Relaxed surfaces of CaVO3 (Pnma)

Miller indices refer to the conventional cell with roughly a = 5.4 Å, b = 7.5 Å, c = 5.3 Å. A slab's termination, or an adsorbate's site, needn't be the most stable one. Unless it was free, the lattice is the bulk crystal's, which may come from another functional.

A (120) slab (16 Ca, 48 O and 16 V atoms, net moment 16 μB), relaxed in r2SCAN with the first 27 atoms held:
80
Lattice="5.3098 0 0 0.0394 13.1111 0 0 0 27.1093" pbc="T T F"
Ca 5.258 7.948 11.362
O 1.531 12.156 11.676
O 4.166 5.922 11.899
O 1.471 5.273 12.094
O 4.145 12.2 12.352
Ca 2.583 3.263 12.661
O 0.345 9.959 12.718
V 2.615 0.158 12.775
O 4.925 3.469 12.833
V 2.635 6.714 12.775
Ca 2.687 10.165 12.89
O 1.125 1.228 13.199
O 3.8 8.155 13.457
O 1.104 7.506 13.652
O 3.739 1.272 13.875
Ca 5.322 5.48 14.188
V 5.27 2.37 14.311
O 2.98 5.713 14.321
V 5.29 8.926 14.311
O 2.29 12.138 14.301
Ca 5.258 12.371 14.434
O 1.492 3.468 14.747
O 4.166 10.345 14.97
O 1.471 9.696 15.165
O 4.106 3.512 15.423
Ca 2.583 7.686 15.732
O 0.306 1.271 15.789
O 0.093 12.237 7.042
O 4.925 5.755 7.103
Ca 5.29 10.115 8.029
O 2.253 3.423 8.186
O 1.279 7.94 8.162
V 0.069 0.195 8.316
Ca 5.29 3.671 8.256
V 0.027 6.776 8.34
O 3.028 10.123 8.309
O 4.314 1.559 8.461
O 1.637 0.742 8.752
O 4.011 7.626 9.073
V 2.637 2.41 9.517
O 0.447 5.629 9.587
V 2.572 9.003 9.584
O 4.998 12.276 9.671
Ca 2.71 12.016 9.816
Ca 2.713 5.693 9.965
O 0.991 9.929 10.051
O 3.837 3.736 10.263
O 1.107 3.041 10.516
O 3.701 10.007 10.813
O 2.994 1.237 11.089
O 2.252 7.714 11.073
Ca 5.287 1.147 11.279
V 5.314 4.486 11.269
V 5.315 11.035 11.335
Ca 2.625 1.369 15.812
V 2.597 4.577 15.795
V 2.668 11.156 15.812
O 4.873 7.931 16.072
O 1.043 5.683 16.271
O 3.797 12.577 16.58
O 1.212 11.897 16.825
O 3.641 5.678 17.032
Ca 0.056 9.945 17.125
Ca 5.293 3.663 17.292
O 2.269 3.372 17.414
V 5.199 6.651 17.494
O 3.094 9.992 17.488
V 5.266 0.085 17.612
O 1.348 8.008 18.034
O 4.278 1.743 18.229
O 1.614 0.951 18.549
V 2.711 2.314 18.747
O 0.347 5.522 18.775
V 2.678 8.855 18.751
Ca 2.642 11.955 18.828
O 3.922 7.686 18.934
O 4.928 12.159 18.913
Ca 2.601 5.507 19.057
O 2.752 3.385 20.023
O 2.279 9.89 19.982

A (100) slab (8 Ca, 24 O and 8 V atoms, net moment 8 μB), relaxed in r2SCAN:
40
Lattice="5.3098 0 0 0.0394 7.4777 0 0 0 25.399" pbc="T T F"
O 4.117 7.397 7.629
O 4.163 3.849 7.704
O 2.283 5.537 8.433
Ca 5.192 1.859 8.585
V 2.823 7.38 8.727
O 2.846 1.932 8.815
V 2.865 3.822 8.789
Ca 0.048 5.632 8.813
O 1.052 0.164 9.552
O 1.033 3.574 9.631
O 3.733 4.064 10.277
O 3.745 7.143 10.274
Ca 2.669 1.832 11.169
O 5.012 1.826 11.292
V 0.129 3.774 11.33
O 0.434 5.654 11.282
V 0.109 7.443 11.322
Ca 2.757 5.626 11.741
O 1.613 3.484 12.425
O 1.604 0.262 12.481
O 4.278 4 12.918
O 4.288 7.223 12.974
Ca 0.082 1.888 13.657
V 2.764 0.035 14.069
O 3.069 1.915 14.117
V 2.744 3.704 14.077
O 2.376 5.564 14.107
Ca 0.034 5.571 14.23
O 1.058 0.325 15.122
O 1.07 3.404 15.125
O 3.726 3.903 15.847
O 3.708 7.313 15.768
V 0.19 0.083 16.61
Ca 2.683 1.893 16.586
O 0.211 5.671 16.584
V 0.149 3.641 16.672
Ca 2.556 5.598 16.814
O 4.918 1.798 16.966
O 1.488 0.11 17.695
O 1.443 3.658 17.77

A (001) slab (8 Ca, 24 O and 8 V atoms, net moment 8 μB), relaxed in r2SCAN:
40
Lattice="5.3849 0 0 0 7.4778 0 0 0 25.3109" pbc="T T F"
O 3.809 3.774 7.737
O 3.877 7.36 7.675
O 0.244 1.919 8.288
Ca 2.644 1.825 8.597
V 5.22 0.065 8.7
Ca 2.548 5.588 8.705
V 5.159 3.682 8.751
O 0.149 5.503 8.797
O 1.592 0.079 9.594
O 1.652 3.567 9.685
O 4.331 0.253 10.271
O 4.326 3.465 10.268
O 2.831 5.619 10.991
V 2.632 3.718 11.33
Ca 5.209 5.611 11.337
V 2.662 7.437 11.316
Ca 0.201 1.832 11.408
O 2.563 1.802 11.577
O 1.104 3.946 12.379
O 1.102 7.222 12.432
O 3.794 3.925 12.879
O 3.797 7.201 12.932
O 5.255 1.867 13.734
Ca 2.893 1.837 13.903
V 5.354 3.709 13.994
Ca 2.517 5.535 13.974
V 5.324 7.429 13.981
O 0.139 5.527 14.32
O 1.634 0.204 15.043
O 1.639 3.416 15.04
O 4.345 0.102 15.626
O 4.284 3.59 15.717
O 2.841 5.644 16.514
V 2.527 3.604 16.611
Ca 5.24 5.559 16.606
V 2.466 7.465 16.56
Ca 5.336 1.844 16.714
O 2.937 1.75 17.023
O 1.184 3.786 17.636
O 1.116 7.373 17.574

A (110) slab (24 Ca, 72 O and 24 V atoms, net moment 24 μB), relaxed in r2SCAN with the first 52 atoms held:
120
Lattice="10.6196 0 0 -5.2704 9.2148 0 0 0 28.2261" pbc="T T F"
Ca -2.544 9.171 11.745
Ca 2.766 9.171 11.745
O -2.251 4.497 11.88
O 3.059 4.497 11.88
O 1.183 6.41 11.913
O 6.493 6.41 11.913
O -1.431 7.087 11.881
O 3.879 7.087 11.881
O -4.886 9.034 11.977
O 0.424 9.034 11.977
Ca 0.091 4.321 12.083
Ca 5.401 4.321 12.083
O 1.57 2.238 12.227
O 6.88 2.238 12.227
V 0.039 1.348 13.004
V 5.349 1.348 13.004
V -2.596 5.955 13.004
V 2.714 5.955 13.004
O 3.818 0.458 13.781
O 9.128 0.458 13.781
Ca 0.027 7.59 13.925
Ca 5.337 7.59 13.925
O -0.306 2.876 14.031
O 5.004 2.876 14.031
O 1.549 4.824 14.127
O 6.859 4.824 14.127
O -1.065 5.501 14.094
O 4.245 5.501 14.094
O -2.941 7.414 14.128
O 2.369 7.414 14.128
Ca 2.662 2.739 14.262
Ca 7.972 2.739 14.262
O 1.204 0.642 14.433
O 6.514 0.642 14.433
V 0.059 4.382 15.189
V 5.369 4.382 15.189
V -2.576 8.989 15.189
V 2.734 8.989 15.189
O -1.086 8.122 15.944
O 4.224 8.122 15.944
Ca -2.544 6.024 16.115
Ca 2.766 6.024 16.115
O 3.059 1.35 16.249
O 8.369 1.35 16.249
O 1.183 3.263 16.283
O 6.493 3.263 16.283
O -1.431 3.94 16.25
O 3.879 3.94 16.25
O 0.424 5.888 16.346
O 5.734 5.888 16.346
Ca 0.091 1.174 16.453
Ca 5.401 1.174 16.453
O 0.332 5.157 7.308
O 5.642 5.157 7.308
O -2.035 8.526 7.262
O 3.275 8.526 7.262
O 0.851 0.333 7.729
O 6.16 0.333 7.729
Ca -0.15 7.484 7.734
Ca 5.16 7.484 7.734
V -3 9.081 8.512
V 2.31 9.081 8.512
V -0.059 4.515 8.793
V 5.251 4.515 8.793
O -1.435 3.491 9.131
O 3.875 3.491 9.131
O -3.676 7.738 9.466
O 1.634 7.738 9.466
Ca -0.08 1.462 9.579
Ca 5.229 1.462 9.579
O 2.362 1.215 9.694
O 7.672 1.215 9.694
O -0.467 5.999 9.651
O 4.843 5.999 9.651
O -0.957 8.594 9.706
O 4.353 8.594 9.706
O 1.217 3.823 9.85
O 6.527 3.823 9.85
Ca -2.687 5.816 10.072
Ca 2.623 5.816 10.072
V 2.706 2.86 10.814
V 8.016 2.86 10.814
V 0.003 7.559 10.849
V 5.313 7.559 10.849
O -1.082 2.065 11.528
O 4.228 2.065 11.528
O -3.692 8.309 16.645
O 1.618 8.309 16.645
V 2.65 2.778 17.343
V 7.96 2.778 17.343
V 0.111 7.462 17.408
V 5.421 7.462 17.408
Ca -0.021 4.481 18.109
Ca 5.288 4.481 18.109
O -1.398 6.496 18.364
O 3.912 6.496 18.364
O 1.584 1.777 18.494
O 6.893 1.777 18.494
O 2.218 4.378 18.493
O 7.528 4.378 18.493
O -0.251 9.102 18.481
O 5.059 9.102 18.481
Ca -2.681 8.908 18.59
Ca 2.629 8.908 18.59
O -1.088 2.596 18.707
O 4.222 2.596 18.707
O 1.286 6.895 19.102
O 6.596 6.895 19.102
V -2.687 5.827 19.393
V 2.622 5.827 19.393
V -0.349 1.278 19.659
V 4.961 1.278 19.659
O 3.539 0.787 20.438
O 8.848 0.787 20.438
Ca 2.493 2.844 20.458
Ca 7.803 2.844 20.458
O 0.558 1.899 20.927
O 5.868 1.899 20.927
O -2.33 5.164 20.878
O 2.98 5.164 20.878
